Relaxed structures from a DFT study of O3 adsorbed on fluorinated bixbyite In2O3(111), with 3.4 bridging F per nm²

They can include metastable forms and reference structures, such as a clean host or a free molecule. Learned potentials proposed many of the starting structures, and made any amorphous part.

A slab (F12In48O69), relaxed in r2SCAN+rVV10 with the first 43 atoms held:
129
Lattice="14.3236 0 0 -7.1618 12.4046 0 0 0 26" pbc="T T F"
F 4.151 0.143 5.001
F 12.12 3.526 5
F 5.206 8.733 5
F -0.077 6.39 5.285
F 1.662 9.144 5.285
F -1.592 9.274 5.285
O 3.451 6.006 5.653
O -3.689 6.41 5.653
O 0.231 12.391 5.653
O 8.844 3.03 5.839
O 5.36 3.228 5.839
O 7.274 6.145 5.839
O 10.521 0.148 5.889
O 2.026 3.216 5.889
O 8.93 9.039 5.889
In -1.907 5.341 6.19
In 3.485 8.084 6.189
In -1.586 11.382 6.19
In 3.672 1.929 6.34
In 7.034 1.99 6.258
In 10.812 2.217 6.339
In 9.079 5.097 6.258
In 5.365 5.315 6.258
In 6.994 8.256 6.339
In -0.003 8.269 6.433
In 1.715 5.209 6.535
In -3.512 8.311 6.535
In 1.789 11.287 6.535
In 0.351 2.24 6.654
In -5.401 10.977 6.654
In 5.042 11.591 6.654
O 1.878 0.639 6.799
O 12.827 1.309 6.797
O 6.772 10.455 6.797
O -0.246 4.362 7.107
O 3.502 10.012 7.106
O -3.265 10.432 7.107
O 5.278 0.785 7.202
O 11.001 4.179 7.202
O 5.2 7.438 7.201
O -1.668 7.31 7.318
O 1.661 7.307 7.317
O -0.001 10.191 7.318
O 7.31 2.247 8.328
O 5.446 4.947 8.33
O 8.712 5.208 8.325
O 10.555 1.844 8.532
O 3.48 2.34 8.535
O 7.444 8.218 8.535
O 1.937 4.872 8.705
O -3.911 8.291 8.708
O 1.966 11.643 8.708
O 0.293 2.02 8.832
O -5.558 11.135 8.835
O 5.26 11.649 8.834
In 2.059 0.866 9.147
In 5.418 1.291 9.207
In 12.54 1.352 9.152
In 10.494 4.047 9.205
In 5.561 7.066 9.208
In 6.881 10.184 9.152
In 0.001 4.138 9.31
In -3.573 10.33 9.319
In 3.571 10.337 9.313
In 7.158 4.136 9.368
In 8.759 1.207 9.456
In 3.822 4.217 9.464
In 1.781 6.921 9.47
In 8.897 6.982 9.46
In -2.064 7.398 9.476
In 0.266 10.489 9.477
O -0.292 6.244 9.779
O 1.893 9.025 9.791
O -1.605 9.54 9.805
O -1.926 3.393 9.931
O 5.18 9.041 9.931
O -3.261 12.375 9.928
O 6.88 0.056 10.127
O 10.827 5.925 10.113
O 3.758 6.425 10.127
O 5.598 3.043 10.381
O 8.884 3.327 10.377
O 6.994 6.035 10.38
O 1.66 0.97 11.292
O 12.655 0.958 11.296
O 7.166 10.479 11.296
O 9.143 0.852 11.454
O 0.257 3.932 11.515
O 3.332 4.079 11.465
O 9.026 7.485 11.461
O -3.875 10.223 11.529
O 3.627 10.662 11.52
O 1.481 6.973 11.828
O -1.896 7.599 11.766
O 0.378 10.226 11.816
In -0.361 6.034 11.966
In 2.104 9.086 11.977
In -1.768 9.673 12.021
In -1.702 3.058 12.099
In 5.361 9.398 12.098
In -3.673 12.363 12.086
In -0.001 0 12.161
In 7.362 0.027 12.31
In 3.499 6.049 12.322
In 10.646 6.335 12.306
In 10.851 0.185 12.442
In 1.897 2.929 12.444
In 8.745 9.3 12.439
In 8.97 2.964 12.457
In 5.242 3.166 12.46
In 7.279 6.286 12.459
O 3.788 8.128 12.748
O -1.758 11.687 12.718
O -2.022 5.048 12.753
O 7.066 2.125 12.873
O 8.962 5.056 12.872
O 5.464 5.238 12.874
O 3.664 1.846 13.01
O 10.896 2.257 13.011
O 6.922 8.309 13.008
F 0.058 1.884 13.325
F -5.562 11.415 13.325
F 5.502 11.514 13.327
F 2.182 4.754 13.642
F 1.959 11.932 13.641
F -4.147 8.113 13.651
O -1.245 9.188 14.271
O -2.992 10.428 14.543
O -2.014 9.869 15.075

A slab (F12In48O69), relaxed in r2SCAN+rVV10 with the first 43 atoms held:
129
Lattice="14.3236 0 0 -7.1618 12.4046 0 0 0 26" pbc="T T F"
F 4.151 0.143 5.001
F 12.12 3.526 5
F 5.206 8.733 5
F -0.077 6.39 5.285
F 1.662 9.144 5.285
F -1.592 9.274 5.285
O 3.451 6.006 5.653
O -3.689 6.41 5.653
O 0.231 12.391 5.653
O 8.844 3.03 5.839
O 5.36 3.228 5.839
O 7.274 6.145 5.839
O 10.521 0.148 5.889
O 2.026 3.216 5.889
O 8.93 9.039 5.889
In -1.907 5.341 6.19
In 3.485 8.084 6.189
In -1.586 11.382 6.19
In 3.672 1.929 6.34
In 7.034 1.99 6.258
In 10.812 2.217 6.339
In 9.079 5.097 6.258
In 5.365 5.315 6.258
In 6.994 8.256 6.339
In -0.003 8.269 6.433
In 1.715 5.209 6.535
In -3.512 8.311 6.535
In 1.789 11.287 6.535
In 0.351 2.24 6.654
In -5.401 10.977 6.654
In 5.042 11.591 6.654
O 1.878 0.639 6.799
O 12.827 1.309 6.797
O 6.772 10.455 6.797
O -0.246 4.362 7.107
O 3.502 10.012 7.106
O -3.265 10.432 7.107
O 5.278 0.785 7.202
O 11.001 4.179 7.202
O 5.2 7.438 7.201
O -1.668 7.31 7.318
O 1.661 7.307 7.317
O -0.001 10.191 7.318
O 7.313 2.248 8.326
O 5.447 4.946 8.328
O 8.713 5.207 8.326
O 10.554 1.844 8.535
O 3.478 2.337 8.532
O 7.445 8.218 8.535
O 1.934 4.875 8.708
O -3.915 8.29 8.706
O 1.973 11.643 8.708
O 0.294 2.024 8.836
O -5.561 11.137 8.833
O 5.257 11.648 8.836
In 6.88 10.186 9.148
In 2.059 0.866 9.154
In 5.42 1.285 9.207
In 12.539 1.351 9.155
In 10.494 4.047 9.207
In 5.571 7.066 9.205
In -0.002 4.144 9.321
In -3.579 10.331 9.312
In 3.569 10.331 9.318
In 7.16 4.132 9.367
In 8.757 1.204 9.463
In 3.823 4.208 9.456
In 1.781 6.922 9.471
In 8.899 6.979 9.461
In -2.066 7.396 9.474
In 0.273 10.491 9.474
O -0.3 6.249 9.799
O 1.897 9.022 9.796
O -1.607 9.54 9.781
O -1.926 3.394 9.933
O 5.183 9.041 9.93
O -3.262 12.374 9.932
O 6.881 0.058 10.12
O 10.828 5.928 10.118
O 3.771 6.413 10.118
O 5.599 3.04 10.377
O 8.884 3.324 10.379
O 6.993 6.03 10.378
O 1.665 0.966 11.297
O 12.653 0.957 11.3
O 7.168 10.482 11.293
O 9.132 0.843 11.463
O 0.254 3.939 11.531
O 3.332 4.059 11.458
O 9.017 7.477 11.464
O -3.887 10.216 11.516
O 3.625 10.645 11.536
O 1.526 6.944 11.776
O -1.902 7.626 11.78
O 0.373 10.23 11.785
In -0.35 6.055 12.002
In 2.091 9.083 12.004
In -1.754 9.683 11.973
In -1.707 3.066 12.1
In 5.377 9.411 12.091
In -3.659 12.346 12.1
In 0.002 0.002 12.164
In 7.334 0.005 12.314
In 3.524 6.02 12.303
In 10.641 6.344 12.314
In 10.843 0.179 12.445
In 1.894 2.92 12.443
In 8.747 9.297 12.441
In 8.963 2.953 12.459
In 5.246 3.147 12.458
In 7.282 6.28 12.457
O -2.028 5.059 12.744
O 3.826 8.097 12.71
O -1.775 11.62 12.751
O 7.059 2.106 12.874
O 8.96 5.049 12.873
O 5.473 5.218 12.872
O 3.665 1.838 13.013
O 10.894 2.255 13.01
O 6.92 8.306 13.005
F 0.064 1.881 13.331
F -5.563 11.409 13.326
F 5.505 11.508 13.325
F 2.186 4.776 13.635
F -4.141 8.14 13.638
F 1.958 11.904 13.636
O -0.01 7.661 13.941
O 1.912 8.572 14.402
O 1.014 7.718 14.719

A slab (F12In48O69), relaxed in r2SCAN+rVV10 with the first 43 atoms held:
129
Lattice="14.3236 0 0 -7.1618 12.4046 0 0 0 26" pbc="T T F"
F 4.151 0.143 5.001
F 12.12 3.526 5
F 5.206 8.733 5
F -0.077 6.39 5.285
F 1.662 9.144 5.285
F -1.592 9.274 5.285
O 3.451 6.006 5.653
O -3.689 6.41 5.653
O 0.231 12.391 5.653
O 8.844 3.03 5.839
O 5.36 3.228 5.839
O 7.274 6.145 5.839
O 10.521 0.148 5.889
O 2.026 3.216 5.889
O 8.93 9.039 5.889
In -1.907 5.341 6.19
In 3.485 8.084 6.189
In -1.586 11.382 6.19
In 3.672 1.929 6.34
In 7.034 1.99 6.258
In 10.812 2.217 6.339
In 9.079 5.097 6.258
In 5.365 5.315 6.258
In 6.994 8.256 6.339
In -0.003 8.269 6.433
In 1.715 5.209 6.535
In -3.512 8.311 6.535
In 1.789 11.287 6.535
In 0.351 2.24 6.654
In -5.401 10.977 6.654
In 5.042 11.591 6.654
O 1.878 0.639 6.799
O 12.827 1.309 6.797
O 6.772 10.455 6.797
O -0.246 4.362 7.107
O 3.502 10.012 7.106
O -3.265 10.432 7.107
O 5.278 0.785 7.202
O 11.001 4.179 7.202
O 5.2 7.438 7.201
O -1.668 7.31 7.318
O 1.661 7.307 7.317
O -0.001 10.191 7.318
O 7.313 2.25 8.326
O 5.449 4.945 8.326
O 8.716 5.21 8.327
O 10.554 1.845 8.535
O 3.479 2.337 8.534
O 7.444 8.219 8.535
O 1.932 4.873 8.709
O -3.913 8.29 8.706
O 1.972 11.644 8.706
O 0.294 2.025 8.836
O -5.562 11.135 8.834
O 5.259 11.648 8.835
In 2.058 0.866 9.154
In 5.418 1.288 9.207
In 12.54 1.351 9.153
In 10.495 4.049 9.207
In 5.568 7.066 9.206
In 6.878 10.185 9.155
In -0.001 4.145 9.324
In -3.58 10.331 9.314
In 3.571 10.333 9.315
In 7.16 4.134 9.367
In 8.756 1.205 9.461
In 3.824 4.212 9.458
In 1.783 6.919 9.472
In 8.897 6.982 9.459
In -2.063 7.395 9.474
In 0.274 10.492 9.471
O -0.299 6.252 9.802
O 1.898 9.02 9.791
O -1.606 9.533 9.787
O -1.926 3.394 9.931
O 5.181 9.038 9.933
O -3.262 12.371 9.932
O 6.877 0.057 10.118
O 10.83 5.933 10.12
O 3.771 6.415 10.117
O 5.598 3.043 10.377
O 8.886 3.328 10.38
O 6.994 6.032 10.377
O 1.662 0.962 11.297
O 12.651 0.957 11.297
O 7.161 10.478 11.298
O 9.127 0.849 11.462
O 0.248 3.94 11.539
O 3.329 4.067 11.457
O 9.015 7.482 11.461
O -3.886 10.213 11.52
O 3.622 10.655 11.521
O 1.526 6.942 11.781
O -1.894 7.624 11.809
O 0.385 10.233 11.773
In -0.357 6.051 12.011
In 2.096 9.08 11.99
In -1.752 9.682 11.976
In -1.713 3.055 12.097
In 5.356 9.398 12.101
In -3.659 12.342 12.098
In 7.159 12.403 12.165
In 7.333 0.011 12.312
In 3.521 6.041 12.307
In 10.627 6.343 12.316
In 10.837 0.178 12.444
In 1.896 2.917 12.441
In 8.739 9.299 12.442
In 8.961 2.954 12.459
In 5.238 3.156 12.457
In 7.275 6.281 12.458
O -2.059 5.045 12.725
O 3.788 8.124 12.758
O -1.769 11.616 12.75
O 7.053 2.112 12.871
O 8.949 5.05 12.875
O 5.466 5.228 12.871
O 3.668 1.833 13.005
O 10.889 2.248 13.014
O 6.915 8.303 13.006
F 0.061 1.876 13.33
F -5.563 11.406 13.327
F 5.497 11.509 13.326
F -4.151 8.133 13.642
F 1.948 11.906 13.632
F 2.232 4.739 13.651
O 0.398 8.415 13.941
O 0.097 6.309 14.384
O 0.514 7.45 14.775

A slab (F12In48O69), relaxed in r2SCAN+rVV10 with the first 43 atoms held:
129
Lattice="14.3236 0 0 -7.1618 12.4046 0 0 0 26" pbc="T T F"
F 4.151 0.143 5.001
F 12.12 3.526 5
F 5.206 8.733 5
F -0.077 6.39 5.285
F 1.662 9.144 5.285
F -1.592 9.274 5.285
O 3.451 6.006 5.653
O -3.689 6.41 5.653
O 0.231 12.391 5.653
O 8.844 3.03 5.839
O 5.36 3.228 5.839
O 7.274 6.145 5.839
O 10.521 0.148 5.889
O 2.026 3.216 5.889
O 8.93 9.039 5.889
In -1.907 5.341 6.19
In 3.485 8.084 6.189
In -1.586 11.382 6.19
In 3.672 1.929 6.34
In 7.034 1.99 6.258
In 10.812 2.217 6.339
In 9.079 5.097 6.258
In 5.365 5.315 6.258
In 6.994 8.256 6.339
In -0.003 8.269 6.433
In 1.715 5.209 6.535
In -3.512 8.311 6.535
In 1.789 11.287 6.535
In 0.351 2.24 6.654
In -5.401 10.977 6.654
In 5.042 11.591 6.654
O 1.878 0.639 6.799
O 12.827 1.309 6.797
O 6.772 10.455 6.797
O -0.246 4.362 7.107
O 3.502 10.012 7.106
O -3.265 10.432 7.107
O 5.278 0.785 7.202
O 11.001 4.179 7.202
O 5.2 7.438 7.201
O -1.668 7.31 7.318
O 1.661 7.307 7.317
O -0.001 10.191 7.318
O 7.306 2.249 8.33
O 5.44 4.947 8.332
O 8.718 5.21 8.328
O 10.548 1.843 8.532
O 3.479 2.345 8.543
O 7.446 8.217 8.533
O 1.938 4.873 8.71
O -3.91 8.288 8.708
O 1.967 11.647 8.705
O 0.292 2.019 8.831
O -5.56 11.136 8.832
O 5.26 11.65 8.831
In 2.06 0.867 9.15
In 12.535 1.352 9.149
In 6.881 10.184 9.143
In 5.416 1.29 9.209
In 10.49 4.052 9.207
In 5.56 7.063 9.21
In -0.004 4.138 9.307
In -3.58 10.33 9.311
In 3.571 10.339 9.307
In 7.154 4.137 9.366
In 8.753 1.206 9.463
In 3.821 4.22 9.489
In 1.789 6.918 9.475
In 8.898 6.983 9.464
In -2.059 7.394 9.473
In 0.27 10.49 9.469
O -0.296 6.246 9.789
O 1.893 9.027 9.784
O -1.605 9.531 9.791
O -1.935 3.393 9.924
O 5.181 9.043 9.924
O -3.261 12.37 9.929
O 6.874 0.048 10.126
O 10.841 5.933 10.127
O 3.767 6.421 10.146
O 5.59 3.045 10.383
O 8.88 3.329 10.379
O 7 6.037 10.375
O 1.663 0.96 11.294
O 12.649 0.955 11.293
O 7.17 10.481 11.287
O 9.12 0.849 11.464
O 0.247 3.914 11.492
O 3.325 4.09 11.502
O 9.029 7.478 11.467
O -3.886 10.214 11.516
O 3.625 10.67 11.504
O 1.503 6.965 11.799
O -1.861 7.623 11.83
O 0.377 10.21 11.825
In -0.334 6.018 11.978
In 2.106 9.09 11.967
In -1.763 9.685 11.977
In -1.71 3.058 12.09
In 5.377 9.421 12.082
In -3.657 12.345 12.096
In 7.158 12.402 12.157
In 7.332 0.009 12.321
In 10.654 6.345 12.321
In 10.838 0.186 12.435
In 1.883 2.903 12.437
In 3.488 6.049 12.366
In 8.746 9.296 12.444
In 8.958 2.959 12.459
In 5.242 3.161 12.465
In 7.285 6.282 12.455
O -2.013 5.053 12.749
O 3.806 8.158 12.727
O -1.773 11.62 12.751
O 7.055 2.111 12.878
O 8.969 5.053 12.874
O 5.478 5.23 12.865
O 3.669 1.833 13.002
O 10.891 2.257 13.004
O 6.92 8.308 13.002
F 0.045 1.872 13.322
F -5.566 11.406 13.324
F 5.499 11.5 13.318
F 2.01 4.691 13.639
F -4.131 8.144 13.64
F 1.962 11.909 13.636
O 1.923 7.564 14.719
O 3.744 6.412 14.839
O 2.893 7.162 15.412
